Relaxed structures: Fm-3m Th(111) on Pm-3m ThTe(111)

9 cells of Th(111) on 4 of ThTe(111), with [01-1] along [10-1]; the film is strained by +2.3% and +2.3% in the plane and +1.4% along its normal. The learned potential PET-MAD placed the film on the substrate, for up to three pairs of terminations. DFT then relaxed up to 6 Å on each side of the interface, with the rest of the substrate held and the rest of the film rigid, and the same atoms of each slab alone.

The interface (Te24Th60), relaxed in r2SCAN+rVV10:
84
Lattice="10.895 0 0 -5.4475 9.4354 0 0 0 35.84" pbc="T T F"
Te -0.009 3.151 6.526
Te 5.439 3.151 6.526
Te -2.733 7.869 6.526
Te 2.715 7.869 6.526
Th 2.714 1.574 7.65
Th 8.161 1.574 7.65
Th -0.01 6.291 7.65
Th 5.437 6.291 7.65
Te 5.44 0.002 8.784
Te 10.888 0.002 8.784
Te 2.717 4.72 8.784
Te 8.164 4.72 8.784
Th -0.008 3.145 9.797
Th 5.439 3.145 9.797
Th -2.732 7.863 9.797
Th 2.716 7.863 9.797
Te 2.722 1.574 10.905
Te 8.169 1.574 10.905
Te -0.002 6.292 10.905
Te 5.445 6.292 10.905
Th 0 0 12.022
Th 5.448 0 12.022
Th -2.724 4.718 12.022
Th 2.724 4.718 12.022
Te 0 3.145 13.134
Te 5.447 3.145 13.134
Te -2.724 7.863 13.134
Te 2.724 7.863 13.134
Th -0.003 6.291 14.245
Th 5.456 6.286 14.244
Th 2.721 1.565 14.322
Th 8.173 1.573 14.275
Te 0.035 0.011 15.345
Te -2.714 4.714 15.318
Te 2.732 4.673 15.311
Te 5.419 0.018 15.364
Th 2.747 7.866 16.363
Th -0.015 3.137 16.571
Th 5.471 3.135 16.619
Th -2.723 7.86 16.602
Te -0.034 6.254 17.436
Te 5.486 6.267 17.425
Te 8.194 1.625 17.534
Te 2.706 1.593 17.899
Th 2.725 5.063 18.603
Th -2.697 4.721 18.678
Th 0.455 9.156 18.739
Th 5.075 9.18 18.778
Th -2.737 8.683 20.327
Th 0.703 2.602 20.406
Th 4.722 2.613 20.399
Th 5.755 5.99 20.674
Th -0.3 6.06 20.72
Th 8.223 1.854 20.973
Th 2.835 7.791 21.046
Th 2.701 4.65 21.898
Th 0.01 9.399 22.174
Th -5.266 9.273 22.547
Th -2.8 5.061 22.874
Th 2.736 2.008 23.644
Th 6.116 2.75 23.853
Th -0.727 2.845 23.855
Th -2.373 8.048 23.866
Th 0.756 6.209 24.014
Th 4.759 6.172 23.984
Th 2.705 9.134 24.087
Th 2.732 0.655 26.715
Th 6.364 0.655 26.715
Th 9.995 0.655 26.715
Th 0.916 3.8 26.715
Th 4.548 3.8 26.715
Th 8.18 3.8 26.715
Th -0.899 6.945 26.715
Th 2.732 6.945 26.715
Th 6.364 6.945 26.715
Th 0.908 1.706 29.522
Th 4.54 1.706 29.522
Th 8.171 1.706 29.522
Th -0.908 4.851 29.522
Th 2.724 4.851 29.522
Th 6.355 4.851 29.522
Th -2.724 7.996 29.522
Th 0.908 7.996 29.522
Th 4.54 7.996 29.522

The strained slab of Fm-3m Th(111) alone (Th36), relaxed in r2SCAN+rVV10:
36
Lattice="10.895 0 0 -5.4475 9.4354 0 0 0 21.6" pbc="T T F"
Th 0.965 1.721 6.61
Th 4.606 1.726 6.613
Th 8.23 1.731 6.61
Th -0.844 4.873 6.611
Th 2.785 4.877 6.611
Th 6.415 4.863 6.613
Th -2.662 8.021 6.612
Th 0.965 8.01 6.611
Th 4.605 8.017 6.612
Th -0.847 2.766 9.403
Th 2.785 2.765 9.399
Th 6.418 2.764 9.411
Th -2.662 5.912 9.401
Th 0.97 5.909 9.408
Th 4.602 5.91 9.405
Th -4.478 9.056 9.406
Th -0.845 9.055 9.406
Th 2.785 9.055 9.398
Th 2.782 0.679 12.225
Th 6.413 0.679 12.225
Th 10.045 0.679 12.225
Th 0.966 3.824 12.225
Th 4.597 3.824 12.225
Th 8.229 3.824 12.225
Th -0.85 6.969 12.225
Th 2.782 6.969 12.225
Th 6.413 6.969 12.225
Th 0.957 1.73 15.032
Th 4.589 1.73 15.032
Th 8.221 1.73 15.032
Th -0.859 4.875 15.032
Th 2.773 4.875 15.032
Th 6.405 4.875 15.032
Th -2.675 8.02 15.032
Th 0.957 8.02 15.032
Th 4.589 8.02 15.032

The interface (Te24Th60), relaxed in r2SCAN+rVV10:
84
Lattice="10.895 0 0 -5.4475 9.4354 0 0 0 35.84" pbc="T T F"
Th 5.442 -0.001 6.593
Th 10.889 -0.001 6.593
Th 2.718 4.717 6.593
Th 8.165 4.717 6.593
Te -0.006 3.145 7.19
Te 5.442 3.145 7.19
Te -2.729 7.862 7.19
Te 2.718 7.862 7.19
Th 2.718 1.577 8.522
Th 8.166 1.577 8.522
Th -0.005 6.295 8.522
Th 5.442 6.295 8.522
Te 5.443 0.003 9.662
Te 10.89 0.003 9.662
Te 2.719 4.72 9.662
Te 8.167 4.72 9.662
Th -0.006 3.144 10.655
Th 5.442 3.144 10.655
Th -2.729 7.862 10.655
Th 2.718 7.862 10.655
Te 2.724 1.573 11.801
Te 8.171 1.573 11.801
Te 0 6.29 11.801
Te 5.447 6.29 11.801
Th 0 0 12.913
Th 5.448 0 12.913
Th -2.724 4.718 12.913
Th 2.724 4.718 12.913
Te -2.723 7.863 13.95
Te -0.003 3.139 14.014
Te 5.453 3.142 14.011
Te 2.727 7.868 14.014
Th 2.726 1.586 15.129
Th 0.011 6.284 15.126
Th 5.438 6.282 15.13
Th 8.173 1.572 15.218
Te 5.48 0.015 16.175
Te 10.863 0.019 16.174
Te 2.723 4.718 16.221
Te 8.175 4.683 16.175
Th -2.72 7.862 17.198
Th 0.046 3.162 17.61
Th 5.407 3.169 17.589
Th 2.734 7.815 17.608
Te 2.733 1.375 18.268
Te -0.155 6.381 18.262
Te 5.625 6.382 18.268
Te 8.176 1.57 18.459
Th -2.723 5.763 20.493
Th -4.586 8.941 20.516
Th -0.902 8.917 20.49
Th 6.288 2.668 20.931
Th -0.848 2.623 20.996
Th 2.696 2.823 20.951
Th 1.023 5.701 20.996
Th 4.351 5.698 20.951
Th 2.756 8.863 20.995
Th 2.715 0.527 23.601
Th 6.312 0.485 23.644
Th 8.192 3.739 23.645
Th -0.945 6.844 23.602
Th 6.352 6.83 23.599
Th 10.035 0.503 23.701
Th 4.541 3.676 23.836
Th 0.934 3.702 23.886
Th 2.714 6.787 23.888
Th 0.904 1.582 26.553
Th 4.535 1.582 26.553
Th 8.167 1.582 26.553
Th -0.912 4.727 26.553
Th 2.72 4.727 26.553
Th 6.351 4.727 26.553
Th -2.728 7.872 26.553
Th 0.904 7.872 26.553
Th 4.535 7.872 26.553
Th -0.921 2.632 29.359
Th 2.711 2.632 29.359
Th 6.343 2.632 29.359
Th -2.736 5.777 29.359
Th 0.895 5.777 29.359
Th 4.527 5.777 29.359
Th -4.552 8.922 29.359
Th -0.921 8.922 29.359
Th 2.711 8.922 29.359
